Relaxed structures: Cm ScAl3N4(010) [wurtzite (11-20)] on Fd-3m CoCr2O4(111)

1 cell of ScAl3N4(010) on 2 of CoCr2O4(111), with [001] along [10-1]; the film is strained by +5.0% and +0.6% in the plane and −1.6% along its normal. The learned potential PET-MAD placed the film on the substrate, for up to three pairs of terminations. DFT then relaxed up to 6 Å on each side of the interface, with the rest of the substrate held and the rest of the film rigid, and the same atoms of each slab alone.

The interface (36 Al, 16 Co, 32 Cr, 48 N, 64 O and 12 Sc atoms), relaxed in r2SCAN+rVV10:
208
Lattice="5.8707 0 0 0 10.1684 0 0 0 53.76" pbc="T T F"
O 2.19 3.092 7.304
Cr 2.866 2.006 8.528
Co 1.742 4.46 8.516
Co 5.843 0.047 9.345
O 4.243 1.068 9.467
O 1.621 0.98 9.612
O 1.301 5.906 9.632
O 0.018 8.396 9.701
O 3.04 8.525 9.776
O 2.966 3.367 9.879
O 0.11 3.472 9.868
Cr 1.552 7.595 10.511
Cr 2.912 0.006 10.778
Cr 4.47 2.659 10.808
Cr 4.488 7.843 10.842
Cr 1.524 2.584 10.932
Cr 0.226 5.072 10.937
O 2.999 1.665 11.835
O 5.838 6.775 11.756
O 2.983 6.965 11.877
O 1.611 9.259 11.935
O 0.018 1.855 11.96
O 4.623 4.227 11.998
O 4.288 9.349 12.003
O 1.425 4.16 12.125
Co 0.062 0.013 12.648
Co 3.032 5.167 12.618
Cr 2.902 8.482 13.185
Cr 0.006 3.39 13.262
Co 2.942 1.684 13.804
Co 5.866 6.782 13.776
O 1.339 2.616 14.479
O 4.532 2.616 14.479
O 0 4.936 14.479
O 1.596 7.7 14.479
O 4.275 7.7 14.479
O 2.935 10.02 14.479
O 0 0 14.583
O 2.935 5.084 14.583
Cr 0 1.695 15.625
Cr 1.468 4.237 15.625
Cr 4.403 4.237 15.625
Cr 2.935 6.779 15.625
Cr 1.468 9.321 15.625
Cr 4.403 9.321 15.625
O 0 3.389 16.666
O 2.935 8.474 16.666
O 1.339 0.773 16.77
O 4.532 0.773 16.77
O 2.935 3.538 16.77
O 1.596 5.857 16.77
O 4.275 5.857 16.77
O 0 8.622 16.77
Co 2.935 1.695 17.422
Co 0 6.779 17.422
Cr 0 0 18.021
Cr 2.935 5.084 18.021
Co 0 3.389 18.62
Co 2.935 8.474 18.62
O 0 1.546 19.272
O 1.596 4.311 19.272
O 4.275 4.311 19.272
O 2.935 6.631 19.272
O 1.339 9.395 19.272
O 4.532 9.395 19.272
O 2.935 1.695 19.377
O 0 6.779 19.377
Cr 1.468 0.847 20.418
Cr 4.403 0.847 20.418
Cr 2.935 3.389 20.418
Cr 1.468 5.932 20.418
Cr 4.403 5.932 20.418
Cr 0 8.474 20.418
O 0 0 21.459
O 2.935 5.084 21.459
O 2.935 0.148 21.564
O 1.596 2.468 21.564
O 4.275 2.468 21.564
O 0 5.232 21.564
O 1.339 7.552 21.564
O 4.532 7.552 21.564
Co 0.003 3.394 22.192
Co 2.936 8.464 22.269
Cr 2.94 1.697 22.777
Cr 5.86 6.802 22.845
Co 2.975 5.102 23.418
Co 0.051 10.116 23.42
O 1.643 0.885 24.024
O 4.302 0.901 23.98
O 2.96 3.245 24.001
O 0.059 3.408 24.123
O 1.367 6.035 24.067
O 4.542 6.051 24.116
O 0.016 8.312 24.175
O 2.929 8.428 24.252
Cr 4.45 2.552 25.112
Cr 3.062 10.163 25.12
Cr 1.506 2.518 25.156
Cr 0.03 5.088 25.217
Cr 1.477 7.497 25.289
Cr 4.4 7.62 25.394
O 3.01 1.665 26.11
O 0.02 1.817 26.206
O 1.392 4.13 26.32
O 4.572 4.154 26.271
O 0.022 6.731 26.279
O 2.902 6.94 26.501
O 4.038 9.287 26.521
Co 3.005 5.06 27.028
Cr 0.043 3.203 27.459
Co 3.917 0.782 27.642
O 4.426 2.55 28.424
Sc 3.03 8.177 28.498
N 1.225 2.46 28.871
N 2.887 0.026 29.13
N 2.794 5.031 29.058
Al 2.917 3.152 29.215
Al 1.198 0.675 29.282
N 1.206 7.699 29.267
Al 1.177 5.904 29.376
N 4.071 7.605 30.261
Sc 5.681 3.027 30.38
N 5.755 0.125 30.527
N 5.759 5.151 30.504
Al 3.908 5.74 30.453
Al 5.8 8.289 30.49
Al 3.798 0.664 30.66
N 3.676 2.558 30.824
Sc 2.741 8.14 31.858
N 2.738 0.072 32.141
N 0.929 2.536 32.06
N 2.716 5.262 32.072
Al 0.867 0.64 32.171
Al 2.68 3.246 32.2
Al 0.752 5.799 32.168
N 0.671 7.705 32.158
Sc 5.607 3.12 33.63
N 3.8 7.667 33.6
N 5.598 0.143 33.665
Al 3.644 0.702 33.7
N 3.567 2.625 33.743
N 5.611 5.227 33.674
Al 3.709 5.779 33.673
Al 5.585 8.313 33.665
N 2.661 0.174 35.242
Al 0.743 0.663 35.242
N 0.874 2.551 35.243
Al 2.637 3.222 35.242
N 2.633 5.22 35.242
Al 0.688 5.812 35.242
N 0.612 7.736 35.242
Sc 2.665 8.243 35.243
N 5.568 0.136 36.818
Al 3.624 0.728 36.817
N 3.547 2.652 36.818
Sc 5.6 3.159 36.819
N 5.596 5.258 36.818
Al 3.679 5.747 36.818
N 3.809 7.636 36.819
Al 5.572 8.306 36.818
N 2.661 0.174 38.394
Al 0.743 0.663 38.393
N 0.874 2.551 38.395
Al 2.637 3.222 38.394
N 2.633 5.22 38.394
Al 0.688 5.812 38.393
N 0.612 7.736 38.394
Sc 2.665 8.243 38.394
N 5.568 0.136 39.97
Al 3.624 0.728 39.969
N 3.547 2.652 39.97
Sc 5.6 3.159 39.97
N 5.596 5.258 39.969
Al 3.679 5.747 39.969
N 3.809 7.636 39.971
Al 5.572 8.306 39.97
N 2.661 0.174 41.545
Al 0.743 0.663 41.545
N 0.874 2.551 41.547
Al 2.637 3.222 41.546
N 2.633 5.22 41.545
Al 0.688 5.812 41.545
N 0.612 7.736 41.545
Sc 2.665 8.243 41.546
N 5.586 0.135 43.099
Al 3.638 0.72 43.057
N 3.568 2.64 43.094
N 5.615 5.24 43.082
Al 3.707 5.741 43.071
Al 5.574 8.302 43.097
Sc 5.627 3.146 43.187
N 3.798 7.64 43.168
N 2.669 0.124 44.65
Al 0.79 0.654 44.691
Al 2.705 3.214 44.721
N 2.677 5.206 44.684
Al 0.733 5.739 44.687
N 0.619 7.669 44.688
N 0.928 2.537 44.81
Sc 2.661 8.187 44.83
Al 3.883 0.807 45.875
Al 3.972 5.798 45.959
Al 5.386 8.4 45.986
N 5.528 0.043 46.084
N 3.753 2.581 46.133
N 5.601 5.042 46.079
N 3.847 7.553 46.349
Sc 5.668 3.104 46.452

The strained slab of Cm ScAl3N4(010) [wurtzite (11-20)] alone (36 Al, 48 N and 12 Sc atoms), relaxed in r2SCAN+rVV10:
96
Lattice="5.8707 0 0 0 10.1684 0 0 0 30.72" pbc="T T F"
Sc 2.773 8.213 6.506
N 0.934 2.47 6.604
N 2.62 5.121 6.89
N 0.874 7.674 6.881
N 2.678 10.136 6.907
Al 1.048 0.717 7.018
Al 2.478 3.315 6.975
Al 0.988 5.897 7.122
Sc 5.611 3.108 8.123
N 3.893 7.626 8.14
N 5.626 0.129 8.291
Al 3.683 0.667 8.295
N 3.578 2.591 8.288
N 5.626 5.206 8.33
Al 3.751 5.747 8.273
Al 5.655 8.31 8.257
Sc 2.685 8.231 9.731
N 0.885 2.571 9.787
N 2.693 0.159 9.893
Al 0.794 0.669 9.896
Al 2.66 3.238 9.874
N 2.664 5.237 9.878
Al 0.703 5.814 9.931
N 0.628 7.729 9.892
N 5.582 0.164 11.429
Al 3.633 0.734 11.439
N 3.564 2.654 11.433
Sc 5.614 3.152 11.39
Al 3.691 5.776 11.436
N 3.796 7.675 11.384
Al 5.573 8.336 11.427
N 5.593 5.249 11.454
N 2.667 0.194 12.997
Al 0.749 0.683 12.997
N 0.879 2.571 12.999
Al 2.643 3.242 12.998
N 2.638 5.24 12.997
Al 0.694 5.832 12.997
N 0.617 7.756 12.997
Sc 2.671 8.263 12.998
N 5.574 0.156 14.573
Al 3.629 0.748 14.572
N 3.553 2.672 14.573
Sc 5.606 3.179 14.574
N 5.602 5.278 14.573
Al 3.684 5.767 14.573
N 3.815 7.656 14.574
Al 5.578 8.327 14.573
N 2.667 0.194 16.149
Al 0.749 0.683 16.148
Al 2.643 3.242 16.149
N 2.638 5.24 16.149
Al 0.694 5.832 16.148
N 0.617 7.756 16.149
Sc 2.671 8.263 16.149
N 0.879 2.571 16.15
N 5.574 0.156 17.725
Al 3.629 0.748 17.724
N 3.553 2.672 17.725
Sc 5.606 3.179 17.725
N 5.602 5.278 17.725
Al 3.684 5.767 17.724
N 3.815 7.656 17.726
Al 5.578 8.327 17.725
N 2.667 0.194 19.3
Al 0.749 0.683 19.3
N 0.879 2.571 19.302
Al 2.643 3.242 19.301
N 2.638 5.24 19.3
Al 0.694 5.832 19.3
N 0.617 7.756 19.3
Sc 2.671 8.263 19.301
Al 3.643 0.74 20.812
N 3.574 2.66 20.849
N 5.621 5.261 20.837
Al 3.713 5.761 20.826
N 5.592 0.155 20.854
Sc 5.632 3.166 20.942
N 3.804 7.66 20.923
Al 5.579 8.322 20.852
N 2.675 0.144 22.405
Al 0.796 0.674 22.446
N 2.683 5.226 22.439
Al 0.739 5.759 22.442
N 0.625 7.689 22.443
Al 2.71 3.234 22.476
N 0.934 2.557 22.566
Sc 2.667 8.207 22.585
Al 3.889 0.827 23.63
Al 3.978 5.818 23.714
Al 5.392 8.42 23.741
N 5.533 0.063 23.839
N 5.607 5.062 23.834
N 3.759 2.601 23.888
N 3.852 7.573 24.104
Sc 5.674 3.124 24.207

The interface (36 Al, 16 Co, 32 Cr, 48 N, 64 O and 12 Sc atoms), relaxed in r2SCAN+rVV10:
208
Lattice="5.8707 0 0 0 10.1684 0 0 0 53.76" pbc="T T F"
O 2.184 3.088 7.304
Cr 2.866 2.005 8.528
Co 1.737 4.456 8.517
Co 5.843 0.048 9.345
O 4.244 1.067 9.466
O 1.621 0.98 9.613
O 1.299 5.906 9.631
O 0.018 8.397 9.701
O 3.04 8.525 9.776
O 2.966 3.366 9.878
O 0.11 3.473 9.868
Cr 1.552 7.594 10.51
Cr 2.911 0.007 10.779
Cr 4.47 2.659 10.808
Cr 4.488 7.843 10.841
Cr 1.524 2.584 10.932
Cr 0.226 5.072 10.938
O 2.999 1.666 11.836
O 5.838 6.776 11.756
O 2.983 6.966 11.876
O 1.611 9.259 11.936
O 0.018 1.855 11.961
O 4.623 4.227 11.999
O 4.287 9.349 12.002
O 1.425 4.159 12.125
Co 0.061 0.013 12.648
Co 3.032 5.167 12.618
Cr 2.902 8.482 13.185
Cr 0.006 3.39 13.262
Co 2.943 1.684 13.804
Co 5.866 6.782 13.776
O 1.339 2.616 14.479
O 4.532 2.616 14.479
O 0 4.936 14.479
O 1.596 7.7 14.479
O 4.275 7.7 14.479
O 2.935 10.02 14.479
O 0 0 14.584
O 2.935 5.084 14.584
Cr 0 1.695 15.625
Cr 1.468 4.237 15.625
Cr 4.403 4.237 15.625
Cr 2.935 6.779 15.625
Cr 1.468 9.321 15.625
Cr 4.403 9.321 15.625
O 0 3.389 16.666
O 2.935 8.474 16.666
O 1.339 0.773 16.771
O 4.532 0.773 16.771
O 2.935 3.538 16.771
O 1.596 5.857 16.771
O 4.275 5.857 16.771
O 0 8.622 16.771
Co 2.935 1.695 17.423
Co 0 6.779 17.423
Cr 0 0 18.022
Cr 2.935 5.084 18.022
Co 0 3.389 18.621
Co 2.935 8.474 18.621
O 0 1.546 19.273
O 1.596 4.311 19.273
O 4.275 4.311 19.273
O 2.935 6.631 19.273
O 1.339 9.395 19.273
O 4.532 9.395 19.273
O 2.935 1.695 19.378
O 0 6.779 19.378
Cr 1.468 0.847 20.419
Cr 4.403 0.847 20.419
Cr 2.935 3.389 20.419
Cr 1.468 5.932 20.419
Cr 4.403 5.932 20.419
Cr 0 8.474 20.419
O 0 0 21.46
O 2.935 5.084 21.46
O 2.935 0.148 21.564
O 1.596 2.468 21.564
O 4.275 2.468 21.564
O 0 5.232 21.564
O 1.339 7.552 21.564
O 4.532 7.552 21.564
Co 0.004 3.394 22.193
Co 2.936 8.464 22.27
Cr 2.941 1.697 22.777
Cr 5.861 6.802 22.845
Co 2.976 5.103 23.419
Co 0.052 10.117 23.42
O 1.645 0.885 24.025
O 4.304 0.902 23.981
O 2.962 3.246 24.001
O 0.061 3.409 24.124
O 1.368 6.036 24.067
O 4.543 6.051 24.116
O 0.017 8.313 24.175
O 2.93 8.429 24.253
Cr 4.452 2.554 25.113
Cr 3.063 10.164 25.122
Cr 1.509 2.519 25.157
Cr 0.032 5.089 25.218
Cr 1.478 7.498 25.29
Cr 4.402 7.621 25.394
O 3.013 1.666 26.111
O 0.022 1.819 26.207
O 1.396 4.132 26.319
O 4.575 4.155 26.272
O 0.024 6.732 26.28
O 2.904 6.942 26.501
O 4.041 9.288 26.521
Co 3.009 5.063 27.028
Cr 0.048 3.206 27.46
Co 3.925 0.786 27.641
O 4.432 2.553 28.425
Sc 3.038 8.183 28.498
N 1.232 2.465 28.871
N 2.895 0.032 29.132
N 2.801 5.036 29.058
Al 2.924 3.157 29.215
Al 1.206 0.681 29.282
N 1.214 7.705 29.266
Al 1.185 5.909 29.376
N 4.079 7.61 30.261
Sc 5.688 3.033 30.381
N 5.763 0.13 30.527
N 5.767 5.157 30.504
Al 3.915 5.746 30.453
Al 5.808 8.295 30.489
Al 3.807 0.67 30.66
N 3.684 2.564 30.825
Sc 2.75 8.146 31.858
N 2.746 0.078 32.142
N 0.937 2.543 32.06
N 2.725 5.268 32.073
Al 0.876 0.646 32.171
Al 2.689 3.252 32.2
Al 0.76 5.805 32.168
N 0.679 7.712 32.157
Sc 5.616 3.126 33.63
N 3.809 7.673 33.601
N 5.607 0.148 33.666
Al 3.653 0.708 33.7
N 3.576 2.631 33.744
N 5.62 5.232 33.674
Al 3.718 5.784 33.674
Al 5.594 8.319 33.665
N 2.67 0.18 35.242
Al 0.752 0.669 35.242
N 0.883 2.557 35.244
Al 2.646 3.228 35.243
N 2.642 5.226 35.243
Al 0.698 5.817 35.242
N 0.621 7.742 35.242
Sc 2.674 8.249 35.243
N 5.577 0.141 36.818
Al 3.633 0.733 36.818
N 3.556 2.658 36.818
Sc 5.61 3.165 36.819
N 5.606 5.264 36.818
Al 3.688 5.753 36.818
N 3.818 7.642 36.82
Al 5.582 8.312 36.819
N 2.67 0.18 38.394
Al 0.752 0.669 38.394
N 0.883 2.557 38.395
Al 2.646 3.228 38.394
N 2.642 5.226 38.394
Al 0.698 5.817 38.393
N 0.621 7.742 38.394
Sc 2.674 8.249 38.395
N 5.577 0.141 39.97
Al 3.633 0.733 39.969
N 3.556 2.658 39.97
Sc 5.61 3.165 39.97
N 5.606 5.264 39.97
Al 3.688 5.753 39.969
N 3.818 7.642 39.971
Al 5.582 8.312 39.97
N 2.67 0.18 41.546
Al 0.752 0.669 41.545
N 0.883 2.557 41.547
Al 2.646 3.228 41.546
N 2.642 5.226 41.546
Al 0.698 5.817 41.545
N 0.621 7.742 41.546
Sc 2.674 8.249 41.546
N 5.595 0.141 43.099
Al 3.647 0.726 43.058
N 3.578 2.646 43.094
N 5.625 5.246 43.083
Al 3.716 5.747 43.071
Al 5.583 8.308 43.097
Sc 5.636 3.152 43.188
N 3.807 7.646 43.168
N 2.678 0.13 44.651
Al 0.799 0.66 44.692
Al 2.714 3.22 44.721
N 2.687 5.212 44.685
Al 0.742 5.745 44.687
N 0.629 7.675 44.688
N 0.938 2.543 44.811
Sc 2.671 8.192 44.831
Al 3.892 0.813 45.875
Al 3.982 5.804 45.959
Al 5.396 8.406 45.986
N 5.537 0.049 46.084
N 3.763 2.587 46.133
N 5.611 5.048 46.08
N 3.856 7.559 46.349
Sc 5.678 3.11 46.452
